Relaxed crystal structures

K2MgS2 (Ibam), relaxed in r2SCAN:
{"group": "Ibam", "cell": {"a": 6.952, "b": 12.611, "c": 6.297}, "sites": [["Mg", "4a", 0, 0, 0.25], ["K", "8j", 0.1519, 0.3519, 0], ["S", "8j", 0.1962, 0.103, 0]]}

MgS2O3 (Pnma), relaxed in r2SCAN:
{"group": "Pnma", "cell": {"a": 8.919, "b": 7.226, "c": 5.344}, "sites": [["Mg", "4a", 0, 0, 0], ["S", "4c", 0.1836, 0.25, 0.4171], ["S", "4c", 0.1482, 0.25, 0.788], ["O", "4c", 0.351, 0.25, 0.3972], ["O", "8d", 0.1218, 0.0818, 0.304]]}

Mg2S2Cl3 (P-1), relaxed in r2SCAN:
{"group": "P-1", "cell": {"a": 9.751, "b": 9.901, "c": 8.125, "alpha": 95.3, "beta": 105.35, "gamma": 81.26}, "sites": [["Mg", "1a", 0, 0, 0], ["Mg", "1e", 0.5, 0.5, 0], ["Mg", "2i", 0.3701, 0.8724, -0.0111], ["Mg", "2i", 0.767, 0.7576, 0.0298], ["Mg", "2i", 0.1319, 0.6129, 0.002], ["Cl", "2i", 0.0694, 0.2167, 0.1559], ["Cl", "2i", 0.4418, 0.0971, 0.1552], ["Cl", "2i", 0.8354, 0.973, 0.189], ["Cl", "2i", 0.9632, 0.5861, 0.1833], ["Cl", "2i", 0.326, 0.4459, 0.1569], ["Cl", "2i", 0.7081, 0.3447, 0.1813], ["S", "2i", 0.2053, 0.8345, 0.1733], ["S", "2i", 0.5721, 0.7145, 0.1804], ["S", "2i", 0.3562, 0.8678, 0.407], ["S", "2i", 0.5129, 0.7096, 0.4097]]}

Mg4S5Cl6 (P-1), relaxed in r2SCAN:
{"group": "P-1", "cell": {"a": 9.797, "b": 9.898, "c": 8.721, "alpha": 82.91, "beta": 76.34, "gamma": 81.26}, "sites": [["Mg", "1a", 0, 0, 0], ["Mg", "1e", 0.5, 0.5, 0], ["Mg", "2i", 0.3782, 0.88, 0.0025], ["Mg", "2i", 0.7569, 0.7552, 0.0092], ["Mg", "2i", 0.1277, 0.615, 0.0039], ["Cl", "2i", 0.0057, 0.198, 0.1553], ["Cl", "2i", 0.3815, 0.0739, 0.1595], ["Cl", "2i", 0.7596, 0.9492, 0.1652], ["Cl", "2i", 0.8885, 0.5678, 0.1641], ["Cl", "2i", 0.2626, 0.4325, 0.1539], ["Cl", "2i", 0.6357, 0.3188, 0.1556], ["S", "2i", 0.1374, 0.8184, 0.1556], ["S", "2i", 0.5137, 0.6964, 0.1596], ["S", "2i", 0.1093, 0.819, 0.4012], ["S", "2i", 0.4463, 0.7121, 0.4042], ["S", "2i", 0.2478, 0.656, 0.4592]]}

Mg2S2Br3 (P-1), relaxed in r2SCAN:
{"group": "P-1", "cell": {"a": 10.153, "b": 10.353, "c": 8.116, "alpha": 94.5, "beta": 104.57, "gamma": 80.75}, "sites": [["Mg", "1a", 0, 0, 0], ["Mg", "1e", 0.5, 0.5, 0], ["Mg", "2i", 0.3669, 0.8684, -0.0215], ["Mg", "2i", 0.76, 0.7578, 0.0298], ["Mg", "2i", 0.1291, 0.6155, -0.0047], ["Br", "2i", 0.0758, 0.2115, 0.1783], ["Br", "2i", 0.4443, 0.0905, 0.1748], ["Br", "2i", 0.8371, 0.9667, 0.2122], ["Br", "2i", 0.9629, 0.5882, 0.2008], ["Br", "2i", 0.3244, 0.4476, 0.1732], ["Br", "2i", 0.7101, 0.3491, 0.2109], ["S", "2i", 0.2018, 0.8291, 0.1541], ["S", "2i", 0.5598, 0.7128, 0.166], ["S", "2i", 0.3427, 0.8553, 0.3904], ["S", "2i", 0.4977, 0.7068, 0.3938]]}

Mg3S3Cl4 (Cm), relaxed in r2SCAN:
{"group": "Cm", "cell": {"a": 6.526, "b": 11.265, "c": 6.592, "beta": 108.22}, "sites": [["Mg", "2a", 0, 0, 0], ["Mg", "4b", -0.0122, 0.3247, 0.011], ["S", "2a", 0.4118, 0, 0.2323], ["S", "2a", 0.5721, 0, 0.7984], ["S", "2a", 0.3228, 0, 0.507], ["Cl", "4b", 0.3884, 0.3384, 0.2143], ["Cl", "4b", 0.5854, 0.333, 0.7942]]}

Mg2S2Cl3 (C2), relaxed in r2SCAN:
{"group": "C2", "cell": {"a": 12.819, "b": 7.498, "c": 9.295, "beta": 126.4}, "sites": [["Mg", "2a", 0, 0.0009, 0], ["Mg", "2a", 0, 0.5, 0], ["Mg", "4c", 0.2464, 0.2338, 0.0058], ["S", "4c", 0.9141, -0.0111, 0.1845], ["S", "4c", 0.0409, 0.1145, 0.4359], ["Cl", "4c", 0.9077, 0.4909, 0.1748], ["Cl", "4c", 0.1593, 0.2493, 0.1858], ["Cl", "4c", 0.1623, 0.7513, 0.1731]]}

Mg2S2Cl3 (C2), relaxed in r2SCAN:
{"group": "C2", "cell": {"a": 12.873, "b": 7.47, "c": 8.174, "beta": 113.03}, "sites": [["Mg", "2a", 0, 0.0017, 0], ["Mg", "2a", 0, 0.5, 0], ["Mg", "4c", 0.2446, 0.2285, 0.009], ["S", "4c", 0.8803, -0.0227, 0.1834], ["S", "4c", 0.9168, 0.1077, 0.4288], ["Cl", "4c", 0.8776, 0.4854, 0.1745], ["Cl", "4c", 0.1245, 0.2474, 0.1857], ["Cl", "4c", 0.1315, 0.7501, 0.1698]]}

Mg9S8Cl14 (P-1), relaxed in r2SCAN:
{"group": "P-1", "cell": {"a": 11.168, "b": 9.806, "c": 8.86, "alpha": 118.41, "beta": 97.62, "gamma": 101.04}, "sites": [["Mg", "1a", 0, 0, 0], ["Mg", "2i", 0.0981, 0.6577, -0.0258], ["Mg", "2i", 0.2308, 0.3574, 0.0172], ["Mg", "2i", 0.3307, -0.0074, -0.0069], ["Mg", "2i", 0.4491, 0.6597, -0.0238], ["S", "2i", 0.2179, 0.1962, 0.1842], ["S", "2i", 0.7769, 0.53, 0.1928], ["S", "2i", 0.2811, 0.2076, 0.4268], ["S", "2i", 0.8466, 0.7585, 0.4335], ["Cl", "2i", 0.3237, 0.8373, 0.1506], ["Cl", "2i", 0.445, 0.5447, 0.1868], ["Cl", "2i", 0.5477, 0.1897, 0.1887], ["Cl", "2i", 0.6609, 0.8529, 0.1642], ["Cl", "2i", 0.8879, 0.1961, 0.1925], ["Cl", "2i", 0.987, 0.8489, 0.1601], ["Cl", "2i", 0.1122, 0.5459, 0.1863]]}

Mg2S2Cl3 (P-1), relaxed in r2SCAN:
{"group": "P-1", "cell": {"a": 9.856, "b": 9.849, "c": 8.842, "alpha": 119.01, "beta": 107.56, "gamma": 81.98}, "sites": [["Mg", "1a", 0, 0, 0], ["Mg", "1e", 0.5, 0.5, 0], ["Mg", "2i", 0.108, 0.6225, -0.0246], ["Mg", "2i", 0.2623, 0.2698, 0.021], ["Mg", "2i", 0.3708, 0.8685, -0.0129], ["S", "2i", 0.2475, 0.1151, 0.1845], ["S", "2i", 0.7506, 0.6133, 0.1868], ["S", "2i", 0.3242, 0.111, 0.4326], ["S", "2i", 0.823, 0.8163, 0.433], ["Cl", "2i", 0.3601, 0.7255, 0.1589], ["Cl", "2i", 0.5054, 0.3734, 0.195], ["Cl", "2i", 0.6192, 0.9798, 0.1702], ["Cl", "2i", 0.877, 0.2398, 0.195], ["Cl", "2i", 0.9853, 0.8565, 0.1619], ["Cl", "2i", 0.1281, 0.505, 0.1891]]}

Mg2S2Cl3 (P-1), relaxed in r2SCAN:
{"group": "P-1", "cell": {"a": 14.688, "b": 6.507, "c": 8.032, "alpha": 95.51, "beta": 101.08, "gamma": 89.81}, "sites": [["Mg", "1a", 0, 0, 0], ["Mg", "1d", 0.5, 0, 0], ["Mg", "2i", 0.2438, 0.9789, -0.0278], ["Mg", "2i", 0.1257, 0.4761, -0.0131], ["Mg", "2i", 0.3708, 0.4835, -0.0149], ["Cl", "2i", 0.0156, 0.3457, 0.1642], ["Cl", "2i", 0.2657, 0.33, 0.1492], ["Cl", "2i", 0.5174, 0.3479, 0.1664], ["Cl", "2i", 0.7728, 0.3769, 0.1978], ["Cl", "2i", 0.6424, 0.8682, 0.1841], ["Cl", "2i", 0.8979, 0.8645, 0.1904], ["S", "2i", 0.1432, 0.832, 0.1621], ["S", "2i", 0.3863, 0.8331, 0.159], ["S", "2i", 0.2292, 0.9469, 0.3922], ["S", "2i", 0.3483, 0.7936, 0.3929]]}
